Relaxed crystal structures

MgSi5 (P4/nmm), relaxed in r2SCAN:
{"group": "P4/nmm", "origin": 2, "cell": {"a": 5.526, "c": 6.806}, "sites": [["Mg", "2a", 0.75, 0.25, 0], ["Si", "2c", 0.25, 0.25, 0.1621], ["Si", "8j", 0.0332, 0.0332, 0.6716]]}

MgSi5 (P-3m1), relaxed in r2SCAN:
{"group": "P-3m1", "cell": {"a": 3.769, "c": 19.225}, "sites": [["Si", "2c", 0, 0, 0.0612], ["Si", "2d", "1/3", "2/3", 0.1076], ["Mg", "2d", "2/3", "1/3", 0.2085], ["Si", "2c", 0, 0, 0.3097], ["Si", "2d", "1/3", "2/3", 0.3563], ["Si", "2d", "1/3", "2/3", 0.479]]}

MgSi5 (P21/m), relaxed in r2SCAN:
{"group": "P2_1/m", "cell": {"a": 6.649, "b": 3.824, "c": 9.208, "beta": 82.72}, "sites": [["Mg", "2e", -0.1686, 0.25, 0.0458], ["Si", "2e", 0.4111, 0.25, 0.0543], ["Si", "2e", 0.4499, 0.25, 0.3023], ["Si", "2e", 0.034, 0.25, 0.7455], ["Si", "2e", 0.7401, 0.25, 0.6208], ["Si", "2e", 0.7865, 0.25, 0.362]]}

MgSi5 (Pbcm), relaxed in r2SCAN:
{"group": "Pbcm", "cell": {"a": 35.732, "b": 6.491, "c": 6.407}, "sites": [["Mg", "4c", 0.0028, 0.25, 0], ["Mg", "4c", 0.0975, 0.25, 0], ["Mg", "4c", 0.9173, 0.25, 0], ["Si", "4d", 0.0445, 0.0053, 0.25], ["Si", "8e", 0.1491, 0.5729, 0.0655], ["Si", "8e", 0.2037, 0.0817, 0.0652], ["Si", "8e", 0.2575, 0.5818, 0.0643], ["Si", "8e", 0.3115, 0.082, 0.0644], ["Si", "8e", 0.3653, 0.5819, 0.0642], ["Si", "8e", 0.4192, 0.0819, 0.0643], ["Si", "8e", 0.4731, 0.5819, 0.0643]]}

MgSi5 (P31m), relaxed in r2SCAN:
{"group": "P31m", "cell": {"a": 6.714, "c": 36.667}, "sites": [["Si", "1a", 0, 0, 0], ["Si", "2b", "1/3", "2/3", -0.0048], ["Si", "3c", 0.338, 0, 0.0195], ["Si", "3c", 0.3349, 0, 0.0839], ["Si", "3c", 0.6675, 0, 0.1049], ["Si", "3c", 0.6671, 0, 0.1693], ["Si", "1a", 0, 0, 0.1905], ["Si", "2b", "1/3", "2/3", 0.1904], ["Si", "1a", 0, 0, 0.2548], ["Si", "2b", "1/3", "2/3", 0.2547], ["Si", "3c", 0.3334, 0, 0.2759], ["Si", "3c", 0.3334, 0, 0.3402], ["Si", "3c", 0.6667, 0, 0.3614], ["Si", "3c", 0.6666, 0, 0.4257], ["Si", "1a", 0, 0, 0.4468], ["Si", "2b", "1/3", "2/3", 0.4469], ["Si", "1a", 0, 0, 0.5111], ["Si", "2b", "1/3", "2/3", 0.5112], ["Si", "3c", 0.3331, 0, 0.5323], ["Si", "3c", 0.3329, 0, 0.5966], ["Si", "3c", 0.666, 0, 0.6178], ["Si", "3c", 0.6634, 0, 0.6821], ["Si", "1a", 0, 0, 0.7033], ["Si", "2b", "1/3", "2/3", 0.7055], ["Si", "2b", "1/3", "2/3", 0.7705], ["Mg", "3c", 0.2536, 0, 0.7644], ["Mg", "3c", 0.5914, 0, 0.8227], ["Si", "1a", 0, 0, 0.8227], ["Mg", "3c", 0.2524, 0, 0.8792], ["Si", "2b", "1/3", "2/3", 0.878], ["Mg", "3c", 0.5822, 0, 0.9347], ["Si", "1a", 0, 0, 0.9364]]}

MgSi5 (P21/m), relaxed in r2SCAN:
{"group": "P2_1/m", "cell": {"a": 6.71, "b": 3.879, "c": 36.667, "beta": 89.63}, "sites": [["Mg", "2e", 0.6409, 0.25, 0.0138], ["Si", "2e", 0.2515, 0.25, 0.0296], ["Mg", "2e", 0.9643, 0.75, 0.0382], ["Mg", "2e", 0.4626, 0.75, 0.0724], ["Si", "2e", 0.7537, 0.25, 0.0821], ["Mg", "2e", 0.1294, 0.25, 0.099], ["Si", "2e", 0.7621, 0.25, 0.1462], ["Si", "2e", 0.2702, 0.75, 0.1457], ["Si", "2e", 0.4321, 0.25, 0.1697], ["Si", "2e", 0.9325, 0.75, 0.168], ["Si", "2e", 0.425, 0.25, 0.2339], ["Si", "2e", 0.9259, 0.75, 0.2326], ["Si", "2e", 0.0902, 0.25, 0.2542], ["Si", "2e", 0.5925, 0.75, 0.2542], ["Si", "2e", 0.0892, 0.25, 0.3185], ["Si", "2e", 0.5901, 0.75, 0.3185], ["Si", "2e", 0.7555, 0.25, 0.3398], ["Si", "2e", 0.2555, 0.75, 0.3395], ["Si", "2e", 0.7534, 0.25, 0.404], ["Si", "2e", 0.2534, 0.75, 0.4039], ["Si", "2e", 0.4191, 0.25, 0.4251], ["Si", "2e", 0.9193, 0.75, 0.4251], ["Si", "2e", 0.417, 0.25, 0.4894], ["Si", "2e", 0.9172, 0.75, 0.4894]]}

MgSi5 (P3), relaxed in r2SCAN:
{"group": "P3", "cell": {"a": 7.677, "c": 28.927}, "sites": [["Si", "1b", "1/3", "2/3", 0], ["Si", "3d", 0.328, 0.1606, -0.0041], ["Si", "1a", 0, 0, 0.0303], ["Si", "3d", 0.505, 0.0047, 0.026], ["Si", "1a", 0, 0, 0.111], ["Si", "3d", 0.5029, 0.0019, 0.108], ["Si", "1c", "2/3", "1/3", 0.1361], ["Si", "3d", 0.1665, 0.3359, 0.1357], ["Si", "1c", "2/3", "1/3", 0.2174], ["Si", "3d", 0.1666, 0.3344, 0.2173], ["Si", "1b", "1/3", "2/3", 0.2451], ["Si", "3d", 0.3332, 0.1671, 0.2445], ["Si", "1b", "1/3", "2/3", 0.3265], ["Si", "3d", 0.3334, 0.1669, 0.326], ["Si", "1a", 0, 0, 0.3531], ["Si", "3d", 0.5001, 0.0003, 0.3535], ["Si", "1a", 0, 0, 0.4344], ["Si", "3d", 0.5004, 0.0003, 0.4351], ["Si", "1c", "2/3", "1/3", 0.4625], ["Si", "3d", 0.1659, 0.3324, 0.4621], ["Si", "1c", "2/3", "1/3", 0.5441], ["Si", "3d", 0.1642, 0.3302, 0.5436], ["Si", "1b", "1/3", "2/3", 0.568], ["Si", "3d", 0.3339, 0.1682, 0.5718], ["Si", "1b", "1/3", "2/3", 0.6487], ["Si", "3d", 0.3351, 0.172, 0.6536], ["Si", "1a", 0, 0, 0.6803], ["Si", "3d", 0.491, -0.006, 0.683], ["Mg", "1b", "1/3", "2/3", 0.7426], ["Mg", "1c", "2/3", "1/3", 0.7349], ["Si", "1a", 0, 0, 0.7614], ["Mg", "3d", 0.3248, -0.0043, 0.7961], ["Si", "1b", "1/3", "2/3", 0.835], ["Si", "1c", "2/3", "1/3", 0.8252], ["Mg", "3d", 0.6766, 0.0274, 0.8648], ["Si", "1a", 0, 0, 0.8438], ["Mg", "3d", 0.3368, -0.0979, 0.9271], ["Mg", "1a", 0, 0, 0.935]]}

MgSi5 (P21/m), relaxed in r2SCAN:
{"group": "P2_1/m", "cell": {"a": 6.713, "b": 3.865, "c": 54.987, "beta": 88.3}, "sites": [["Mg", "2e", 0.6399, 0.25, 0.0113], ["Si", "2e", 0.2459, 0.25, 0.0184], ["Mg", "2e", 0.9575, 0.75, 0.0258], ["Mg", "2e", 0.4591, 0.75, 0.049], ["Si", "2e", 0.7323, 0.25, 0.0595], ["Mg", "2e", 0.1184, 0.25, 0.0634], ["Mg", "2e", 0.8409, 0.75, 0.0926], ["Si", "2e", 0.2674, 0.75, 0.0936], ["Mg", "2e", 0.5254, 0.25, 0.1099], ["Si", "2e", 0.097, 0.25, 0.1126], ["Si", "2e", 0.1737, 0.25, 0.1534], ["Si", "2e", 0.6804, 0.75, 0.1459], ["Si", "2e", 0.5148, 0.25, 0.1637], ["Si", "2e", 0.9952, 0.75, 0.1656], ["Si", "2e", 0.4931, 0.25, 0.2071], ["Si", "2e", 0.9854, 0.75, 0.2083], ["Si", "2e", 0.8178, 0.25, 0.2225], ["Si", "2e", 0.3198, 0.75, 0.2211], ["Si", "2e", 0.8077, 0.25, 0.2652], ["Si", "2e", 0.3096, 0.75, 0.2642], ["Si", "2e", 0.1394, 0.25, 0.2786], ["Si", "2e", 0.6371, 0.75, 0.2791], ["Si", "2e", 0.1284, 0.25, 0.3216], ["Si", "2e", 0.6269, 0.75, 0.3219], ["Si", "2e", 0.4569, 0.25, 0.336], ["Si", "2e", 0.9576, 0.75, 0.3358], ["Si", "2e", 0.4466, 0.25, 0.3789], ["Si", "2e", 0.9471, 0.75, 0.3787], ["Si", "2e", 0.7767, 0.25, 0.3929], ["Si", "2e", 0.2763, 0.75, 0.393], ["Si", "2e", 0.7661, 0.25, 0.4358], ["Si", "2e", 0.2659, 0.75, 0.4359], ["Si", "2e", 0.0956, 0.25, 0.45], ["Si", "2e", 0.5957, 0.75, 0.45], ["Si", "2e", 0.0852, 0.25, 0.4929], ["Si", "2e", 0.5852, 0.75, 0.4929]]}

MgSi5 (P31m), relaxed in r2SCAN:
{"group": "P31m", "cell": {"a": 6.715, "c": 39.891}, "sites": [["Si", "3c", 0.6661, 0, -0.001], ["Si", "1a", 0, 0, 0.0219], ["Si", "2b", "1/3", "2/3", 0.0204], ["Si", "1a", 0, 0, 0.0809], ["Si", "2b", "1/3", "2/3", 0.0797], ["Si", "3c", 0.3349, 0, 0.0994], ["Si", "3c", 0.3334, 0, 0.1585], ["Si", "3c", 0.6667, 0, 0.178], ["Si", "3c", 0.6666, 0, 0.2371], ["Si", "1a", 0, 0, 0.2566], ["Si", "2b", "1/3", "2/3", 0.2566], ["Si", "1a", 0, 0, 0.3157], ["Si", "2b", "1/3", "2/3", 0.3157], ["Si", "3c", 0.3333, 0, 0.3351], ["Si", "3c", 0.3333, 0, 0.3942], ["Si", "3c", 0.6666, 0, 0.4137], ["Si", "3c", 0.6666, 0, 0.4728], ["Si", "1a", 0, 0, 0.4922], ["Si", "2b", "1/3", "2/3", 0.4923], ["Si", "1a", 0, 0, 0.5513], ["Si", "2b", "1/3", "2/3", 0.5514], ["Si", "3c", 0.333, 0, 0.5708], ["Si", "3c", 0.3327, 0, 0.6299], ["Si", "3c", 0.6657, 0, 0.6492], ["Si", "3c", 0.663, 0, 0.7083], ["Si", "1a", 0, 0, 0.7281], ["Si", "2b", "1/3", "2/3", 0.7305], ["Si", "2b", "1/3", "2/3", 0.7905], ["Mg", "3c", 0.7458, 0, 0.7836], ["Mg", "3c", 0.4085, 0, 0.8373], ["Si", "1a", 0, 0, 0.837], ["Mg", "3c", 0.7544, 0, 0.8892], ["Si", "2b", "1/3", "2/3", 0.8904], ["Mg", "3c", 0.4463, 0, 0.9404], ["Mg", "1a", 0, 0, 0.9541]]}

MgSi5 (Cmcm), relaxed in r2SCAN:
{"group": "Cmcm", "cell": {"a": 71.048, "b": 6.683, "c": 6.189}, "sites": [["Si", "8f", 0, 0.8335, 0.0612], ["Si", "16h", 0.027, 0.3335, 0.0612], ["Si", "16h", 0.0541, 0.8335, 0.0612], ["Si", "16h", 0.0811, 0.3336, 0.0613], ["Si", "16h", 0.1081, 0.8338, 0.0613], ["Si", "16h", 0.1351, 0.334, 0.0605], ["Si", "16h", 0.1632, 0.8274, 0.0466], ["Si", "8g", 0.1848, 0.2545, 0.25], ["Mg", "8e", 0.2059, 0, 0], ["Mg", "8e", 0.2052, 0.5, 0], ["Si", "8g", 0.2278, 0.7478, 0.25], ["Mg", "8e", 0.2501, 0, 0]]}

MgSi5 (Cm), relaxed in r2SCAN:
{"group": "Cm", "cell": {"a": 6.686, "b": 11.613, "c": 33.807, "beta": 94.44}, "sites": [["Si", "2a", 0.333, 0, 0], ["Si", "4b", 0.3304, 0.3336, -0.0059], ["Si", "2a", 0.6796, 0, 0.0214], ["Si", "4b", 0.6724, 0.3309, 0.0213], ["Si", "2a", 0.7037, 0, 0.0914], ["Si", "4b", 0.7012, 0.3324, 0.0913], ["Si", "2a", 0.0457, 0, 0.1143], ["Si", "4b", 0.0441, 0.3338, 0.1144], ["Si", "2a", 0.0726, 0, 0.1843], ["Si", "4b", 0.0718, 0.3335, 0.1844], ["Si", "2a", 0.4148, 0, 0.2076], ["Si", "4b", 0.4147, 0.3334, 0.2074], ["Si", "2a", 0.4422, 0, 0.2775], ["Si", "4b", 0.4421, 0.3334, 0.2774], ["Si", "2a", 0.7848, 0, 0.3006], ["Si", "4b", 0.7847, 0.3332, 0.3005], ["Si", "2a", 0.8121, 0, 0.3706], ["Si", "4b", 0.8121, 0.3332, 0.3705], ["Si", "2a", 0.155, 0, 0.3936], ["Si", "4b", 0.1546, 0.3333, 0.3937], ["Si", "2a", 0.1825, 0, 0.4635], ["Si", "4b", 0.1819, 0.3332, 0.4637], ["Si", "2a", 0.525, 0, 0.4869], ["Si", "4b", 0.5246, 0.3339, 0.4867], ["Si", "2a", 0.5524, 0, 0.5569], ["Si", "4b", 0.5512, 0.3344, 0.5566], ["Si", "2a", 0.8941, 0, 0.5809], ["Si", "4b", 0.8942, 0.3325, 0.5792], ["Si", "2a", 0.924, 0, 0.6513], ["Si", "4b", 0.9235, 0.3322, 0.649], ["Si", "2a", 0.2696, 0, 0.6729], ["Si", "4b", 0.2639, 0.3329, 0.6746], ["Si", "4b", 0.2673, 0.3417, 0.746], ["Si", "2a", 0.9831, 0, 0.7588], ["Mg", "4b", 0.3664, 0.1243, 0.7396], ["Mg", "2a", 0.6699, 0, 0.8064], ["Mg", "4b", 0.0621, 0.213, 0.806], ["Si", "2a", 0.2652, 0, 0.8051], ["Mg", "2a", 0.0268, 0, 0.8667], ["Mg", "4b", 0.4029, 0.127, 0.8693], ["Si", "4b", 0.2774, 0.334, 0.8659], ["Mg", "2a", 0.7211, 0, 0.9292], ["Mg", "4b", 0.0949, 0.2077, 0.9296], ["Si", "2a", 0.3, 0, 0.9307]]}

MgSi5 (P31m), relaxed in PBEsol:
{"group": "P31m", "cell": {"a": 6.698, "c": 36.611}, "sites": [["Si", "1a", 0, 0, 0], ["Si", "2b", "1/3", "2/3", -0.0058], ["Si", "3c", 0.3387, 0, 0.0193], ["Si", "3c", 0.3352, 0, 0.0837], ["Si", "3c", 0.6679, 0, 0.1047], ["Si", "3c", 0.6672, 0, 0.169], ["Si", "1a", 0, 0, 0.1903], ["Si", "2b", "1/3", "2/3", 0.19], ["Si", "1a", 0, 0, 0.2545], ["Si", "2b", "1/3", "2/3", 0.2543], ["Si", "3c", 0.3335, 0, 0.2755], ["Si", "3c", 0.3334, 0, 0.3398], ["Si", "3c", 0.6667, 0, 0.361], ["Si", "3c", 0.6666, 0, 0.4252], ["Si", "1a", 0, 0, 0.4463], ["Si", "2b", "1/3", "2/3", 0.4464], ["Si", "1a", 0, 0, 0.5106], ["Si", "2b", "1/3", "2/3", 0.5107], ["Si", "3c", 0.3331, 0, 0.5318], ["Si", "3c", 0.333, 0, 0.5961], ["Si", "3c", 0.6661, 0, 0.6171], ["Si", "3c", 0.6627, 0, 0.6814], ["Si", "1a", 0, 0, 0.7032], ["Si", "2b", "1/3", "2/3", 0.7056], ["Si", "2b", "1/3", "2/3", 0.7708], ["Mg", "3c", 0.7463, 0, 0.7638], ["Mg", "3c", 0.4089, 0, 0.8228], ["Si", "1a", 0, 0, 0.8224], ["Mg", "3c", 0.748, 0, 0.8791], ["Si", "2b", "1/3", "2/3", 0.8778], ["Mg", "3c", 0.4176, 0, 0.9349], ["Si", "1a", 0, 0, 0.9363]]}

MgSi5 (Cmcm), relaxed in PBEsol:
{"group": "Cmcm", "cell": {"a": 70.871, "b": 6.667, "c": 6.169}, "sites": [["Si", "8f", 0, 0.8335, 0.0608], ["Si", "16h", 0.0271, 0.3335, 0.0609], ["Si", "16h", 0.0542, 0.8335, 0.0608], ["Si", "16h", 0.0812, 0.3336, 0.061], ["Si", "16h", 0.1083, 0.8337, 0.0609], ["Si", "16h", 0.1354, 0.3337, 0.0599], ["Si", "16h", 0.1635, 0.8272, 0.0479], ["Si", "8g", 0.1847, 0.2568, 0.25], ["Mg", "8e", 0.2058, 0, 0], ["Mg", "8e", 0.2054, 0.5, 0], ["Si", "8g", 0.2278, 0.7479, 0.25], ["Mg", "8e", 0.25, 0, 0]]}

MgSi5 (P21/m), relaxed in r2SCAN:
{"group": "P2_1/m", "cell": {"a": 5.414, "b": 3.788, "c": 34.966, "beta": 91.4}, "sites": [["Mg", "2e", 0.1046, 0.25, 0.4036], ["Mg", "2e", 0.3776, 0.25, 0.6242], ["Mg", "2e", 0.7345, 0.25, 0.5137], ["Si", "2e", 0.1719, 0.25, 0.5521], ["Si", "2e", 0.5482, 0.25, 0.4414], ["Si", "2e", 0.5858, 0.25, 0.7227], ["Si", "2e", 0.6001, 0.25, 0.8339], ["Si", "2e", 0.6176, 0.25, 0.9446], ["Si", "2e", 0.6351, 0.25, 0.0553], ["Si", "2e", 0.6525, 0.25, 0.1659], ["Si", "2e", 0.6681, 0.25, 0.2762], ["Si", "2e", 0.8126, 0.25, 0.6655], ["Si", "2e", 0.8385, 0.25, 0.7785], ["Si", "2e", 0.8561, 0.25, 0.8893], ["Si", "2e", 0.8736, 0.25, 0.9999], ["Si", "2e", 0.8911, 0.25, 0.1106], ["Si", "2e", 0.9086, 0.25, 0.2212], ["Si", "2e", 0.9195, 0.25, 0.3321]]}

MgSi5 (P21/m), relaxed in r2SCAN:
{"group": "P2_1/m", "cell": {"a": 5.424, "b": 3.791, "c": 69.734, "beta": 91.57}, "sites": [["Si", "2e", 0.8737, 0.25, 0], ["Si", "2e", 0.6361, 0.25, 0.0277], ["Si", "2e", 0.3835, 0.75, 0.0277], ["Si", "2e", 0.8934, 0.25, 0.0554], ["Si", "2e", 0.1459, 0.75, 0.0554], ["Si", "2e", 0.6557, 0.25, 0.0832], ["Si", "2e", 0.4032, 0.75, 0.0832], ["Si", "2e", 0.913, 0.25, 0.1109], ["Si", "2e", 0.1655, 0.75, 0.1109], ["Si", "2e", 0.6753, 0.25, 0.1386], ["Si", "2e", 0.4228, 0.75, 0.1386], ["Si", "2e", 0.9326, 0.25, 0.1663], ["Si", "2e", 0.1852, 0.75, 0.1663], ["Si", "2e", 0.6949, 0.25, 0.194], ["Si", "2e", 0.4424, 0.75, 0.1941], ["Si", "2e", 0.9522, 0.25, 0.2217], ["Si", "2e", 0.2048, 0.75, 0.2218], ["Si", "2e", 0.7145, 0.25, 0.2494], ["Si", "2e", 0.4621, 0.75, 0.2495], ["Si", "2e", 0.9718, 0.25, 0.2771], ["Si", "2e", 0.2246, 0.75, 0.2773], ["Si", "2e", 0.7323, 0.25, 0.3047], ["Si", "2e", 0.4786, 0.75, 0.3053], ["Si", "2e", 0.9852, 0.25, 0.3327], ["Si", "2e", 0.2529, 0.75, 0.334], ["Mg", "2e", 0.6898, 0.75, 0.3546], ["Mg", "2e", 0.1725, 0.25, 0.3685], ["Si", "2e", 0.6172, 0.25, 0.3874], ["Si", "2e", 0.8962, 0.75, 0.3909], ["Mg", "2e", 0.3351, 0.75, 0.4099], ["Mg", "2e", 0.8003, 0.25, 0.4238], ["Si", "2e", 0.2411, 0.25, 0.4427], ["Si", "2e", 0.5185, 0.75, 0.4464], ["Mg", "2e", 0.9592, 0.75, 0.4652], ["Mg", "2e", 0.4219, 0.25, 0.4792], ["Si", "2e", 0.8613, 0.25, 0.4982]]}
